Relaxed structures: Im-3m Ta(110) on Cmcm Pd3S(001)

8 cells of Ta(110) on 3 of Pd3S(001), with [1-10] along [1-10]; the film is strained by −0.4% and −3.2% in the plane and +2.0% along its normal. The learned potential PET-MAD placed the film on the substrate, for up to three pairs of terminations. DFT then relaxed up to 6 Å on each side of the interface, with the rest of the substrate held and the rest of the film rigid, and the same atoms of each slab alone.

The interface (Pd36S12Ta40), relaxed in r2SCAN+rVV10:
88
Lattice="4.5546 0 0 -0.3463 12.9996 0 0 0 35.84" pbc="T T F"
Pd 1.495 4.212 6.759
Pd 2.898 8.545 6.759
Pd -0.254 12.878 6.759
S 3.591 1.329 8.075
S 0.44 5.662 8.075
S 1.842 9.995 8.075
Pd 1.386 1.92 8.222
Pd 3.707 3.608 8.223
Pd 2.789 6.253 8.222
Pd 0.555 7.942 8.223
Pd 4.192 10.586 8.222
Pd 1.958 12.275 8.223
Pd 1.413 4.323 9.729
Pd 2.816 8.657 9.729
Pd -0.336 12.99 9.729
Pd 2.302 0.662 11.296
Pd 0.067 2.349 11.297
S 2.398 2.972 11.304
Pd 3.704 4.995 11.296
Pd 1.47 6.683 11.297
S 3.801 7.305 11.304
Pd 0.553 9.329 11.296
Pd 2.873 11.016 11.297
S 0.649 11.638 11.304
Pd 0 0 12.859
Pd 1.403 4.333 12.859
Pd 2.805 8.666 12.859
S 3.533 1.426 14.336
Pd 1.317 2.046 14.441
S 1.789 10.037 14.38
Pd 4.112 10.656 14.389
Pd 1.883 12.365 14.376
Pd 3.635 3.732 14.5
S 0.437 5.702 14.471
Pd 2.742 6.356 14.526
Pd 0.486 8.023 14.52
Pd 4.507 0.028 15.837
Pd 2.773 8.754 15.999
Pd 1.385 4.368 16.065
Pd 2.265 0.744 17.314
Pd 2.751 11.165 17.43
Pd -0.048 2.183 17.525
Pd 0.599 9.545 17.477
Pd 1.376 6.684 17.592
Pd 3.797 4.939 17.651
S 0.374 11.918 17.669
S 2.192 3.127 17.846
S 3.426 8.029 18.056
Ta 3.93 0.009 19.642
Ta 1.478 4.87 19.691
Ta 1.596 1.634 19.802
Ta 3.702 6.46 19.829
Ta 1.359 8.169 19.8
Ta 3.582 9.783 19.792
Ta 1.338 11.369 19.828
Ta 3.835 3.256 19.867
Ta 1.63 0.009 22.15
Ta 3.864 1.603 22.134
Ta 1.536 3.259 22.123
Ta 1.436 6.497 22.119
Ta 3.659 8.138 22.13
Ta 3.589 11.403 22.121
Ta 3.768 4.872 22.161
Ta 1.344 9.755 22.173
Ta 3.899 0.002 24.497
Ta 1.579 1.627 24.497
Ta 3.813 3.252 24.497
Ta 1.492 4.877 24.497
Ta 3.726 6.502 24.497
Ta 1.406 8.127 24.497
Ta 3.64 9.752 24.497
Ta 1.319 11.377 24.497
Ta 1.624 0.002 26.896
Ta 3.858 1.627 26.896
Ta 1.537 3.252 26.896
Ta 3.771 4.877 26.896
Ta 1.45 6.502 26.896
Ta 3.684 8.127 26.896
Ta 1.364 9.752 26.896
Ta 3.598 11.377 26.896
Ta 3.904 0.002 29.151
Ta 1.584 1.627 29.151
Ta 3.818 3.252 29.151
Ta 1.497 4.877 29.151
Ta 3.731 6.502 29.151
Ta 1.411 8.127 29.151
Ta 3.645 9.752 29.151
Ta 1.324 11.377 29.151

The strained slab of Im-3m Ta(110) alone (Ta40), relaxed in r2SCAN+rVV10:
40
Lattice="4.5546 0 0 -0.3463 12.9996 0 0 0 22.4" pbc="T T F"
Ta 3.869 0.001 6.556
Ta 1.549 1.626 6.556
Ta 3.783 3.251 6.556
Ta 1.462 4.876 6.556
Ta 3.697 6.501 6.556
Ta 1.376 8.126 6.556
Ta 3.61 9.751 6.556
Ta 1.289 11.376 6.556
Ta 1.593 0.001 8.841
Ta 3.827 1.626 8.842
Ta 1.506 3.251 8.842
Ta 3.741 4.876 8.842
Ta 1.42 6.501 8.841
Ta 3.654 8.126 8.842
Ta 1.333 9.751 8.842
Ta 3.567 11.376 8.842
Ta 3.87 0.001 11.201
Ta 1.55 1.626 11.201
Ta 3.784 3.251 11.201
Ta 1.463 4.876 11.201
Ta 3.697 6.501 11.201
Ta 1.376 8.126 11.201
Ta 3.61 9.751 11.201
Ta 1.29 11.376 11.201
Ta 1.594 0.001 13.601
Ta 3.828 1.626 13.601
Ta 1.508 3.251 13.601
Ta 3.742 4.876 13.601
Ta 1.421 6.501 13.601
Ta 3.655 8.126 13.601
Ta 1.335 9.751 13.601
Ta 3.569 11.376 13.601
Ta 3.875 0.001 15.855
Ta 1.554 1.626 15.855
Ta 3.788 3.251 15.855
Ta 1.468 4.875 15.855
Ta 3.702 6.5 15.855
Ta 1.381 8.125 15.855
Ta 3.615 9.75 15.855
Ta 1.295 11.375 15.855

The interface (Pd36S12Ta40), relaxed in r2SCAN+rVV10:
88
Lattice="4.5546 0 0 -0.3463 12.9996 0 0 0 35.84" pbc="T T F"
S 3.633 1.27 6.833
S 0.481 5.603 6.833
S 1.883 9.936 6.833
Pd 1.419 1.893 7.087
Pd 3.725 3.571 7.09
Pd 2.821 6.226 7.087
Pd 0.574 7.904 7.09
Pd 4.224 10.559 7.087
Pd 1.976 12.237 7.09
Pd 1.427 4.307 8.502
Pd 2.83 8.64 8.502
Pd -0.322 12.973 8.502
Pd 2.303 0.668 10.075
Pd 0.065 2.351 10.075
S 2.395 2.979 10.096
Pd 3.705 5.002 10.075
Pd 1.468 6.684 10.075
S 3.797 7.312 10.096
Pd 0.554 9.335 10.075
Pd 2.87 11.017 10.075
S 0.646 11.646 10.096
Pd 0 0 11.647
Pd 1.403 4.333 11.647
Pd 2.805 8.666 11.647
Pd 2.788 6.309 13.113
Pd 0.508 8.018 13.15
Pd 4.129 10.721 13.112
Pd 1.336 1.962 13.158
S 1.764 10.025 13.166
S 3.609 1.371 13.275
Pd 3.634 3.68 13.28
S 0.494 5.605 13.289
Pd 1.898 12.368 13.32
Pd 2.922 8.916 14.771
Pd 4.538 0.002 14.933
Pd 1.372 4.074 14.872
Pd 1.469 6.775 15.536
S 1.713 12.131 15.735
S 3.924 7.368 16.035
Pd 3.686 5.023 16.191
S 2.49 3.026 16.726
Pd 2.833 0.661 17.39
Pd 0.221 2.562 17.496
Pd 0.248 8.993 17.613
Pd 2.464 10.588 17.602
Pd 0.166 12.163 17.592
Pd 1.399 4.978 17.703
Pd 2.539 7.378 17.89
Ta 2.492 2.535 19.463
Ta 0.28 0.883 19.646
Ta 2.271 12.262 19.716
Ta 0.182 4.128 19.812
Ta 0.212 7.337 19.757
Ta 2.395 9.036 19.832
Ta 0.055 10.639 19.754
Ta 2.501 5.735 19.921
Ta 2.568 0.91 22.017
Ta 0.252 2.482 22.071
Ta 2.494 4.075 22.104
Ta 0.189 5.745 22.139
Ta 2.436 7.396 22.149
Ta 0.117 9.017 22.098
Ta 2.333 10.669 22.102
Ta 0.002 12.293 22.061
Ta 0.312 0.887 24.474
Ta 2.546 2.512 24.474
Ta 0.225 4.137 24.474
Ta 2.459 5.762 24.474
Ta 0.138 7.386 24.474
Ta 2.372 9.011 24.474
Ta 0.052 10.636 24.474
Ta 2.286 12.261 24.474
Ta 2.59 0.886 26.873
Ta 0.27 2.511 26.873
Ta 2.504 4.136 26.873
Ta 0.183 5.761 26.873
Ta 2.417 7.386 26.873
Ta 0.097 9.011 26.873
Ta 2.331 10.636 26.873
Ta 0.01 12.261 26.873
Ta 0.316 0.886 29.127
Ta 2.55 2.511 29.127
Ta 0.23 4.136 29.127
Ta 2.464 5.761 29.127
Ta 0.143 7.386 29.127
Ta 2.377 9.011 29.127
Ta 0.057 10.636 29.127
Ta 2.291 12.261 29.127
